Relaxed structures from a DFT study of a 3-layer stack of InSe in AbbA BccB CaaC stacking; sites lettered from the bottom, anions in capitals

They can include metastable forms, forms that only their symmetry keeps from distorting, and reference structures, such as a clean host or a free molecule. Many lattices were held, and may come from another functional.

A free-standing sheet (6 In and 6 Se atoms), relaxed in r2SCAN+rVV10:
12
Lattice="3.4685 -2.0026 0 3.4685 2.0026 0 0 0 37" pbc="T T F"
Se 0 0 7.354
In 2.312 0 8.634
In 2.312 0 11.422
Se 0 0 12.702
Se 2.312 0 15.827
In 4.625 0 17.106
In 4.625 0 19.894
Se 2.312 0 21.173
Se 4.625 0 24.298
In 0 0 25.578
In 0 0 28.365
Se 4.625 0 29.645

A free-standing sheet (6 In and 6 Se atoms), relaxed in rev-vdW-DF2:
12
Lattice="3.4942 -2.0174 0 3.4942 2.0174 0 0 0 37" pbc="T T F"
Se 0 0 7.386
In 2.329 0 8.685
In 2.329 0 11.489
Se 0 0 12.791
Se 2.329 0 15.798
In 4.659 0 17.098
In 4.659 0 19.902
Se 2.329 0 21.203
Se 4.659 0 24.211
In 0 0 25.511
In 0 0 28.314
Se 4.659 0 29.613

A free-standing sheet (2 In and 2 Se atoms), relaxed in LDA with the lattice free:
4
Lattice="3.422 -1.9757 0 3.422 1.9757 0 0 0 20" pbc="T T F"
Se 0 0 7.348
In 2.281 0 8.63
In 2.281 0 11.37
Se 0 0 12.652

A free-standing sheet (6 In and 6 Se atoms), relaxed in LDA:
12
Lattice="3.422 -1.9757 0 3.422 1.9757 0 0 0 37" pbc="T T F"
Se 0 0 7.66
In 2.281 0 8.942
In 2.281 0 11.684
Se 0 0 12.971
Se 2.281 0 15.843
In 4.563 0 17.128
In 4.563 0 19.872
Se 2.281 0 21.158
Se 4.563 0 24.03
In 0 0 25.315
In 0 0 28.058
Se 4.563 0 29.34
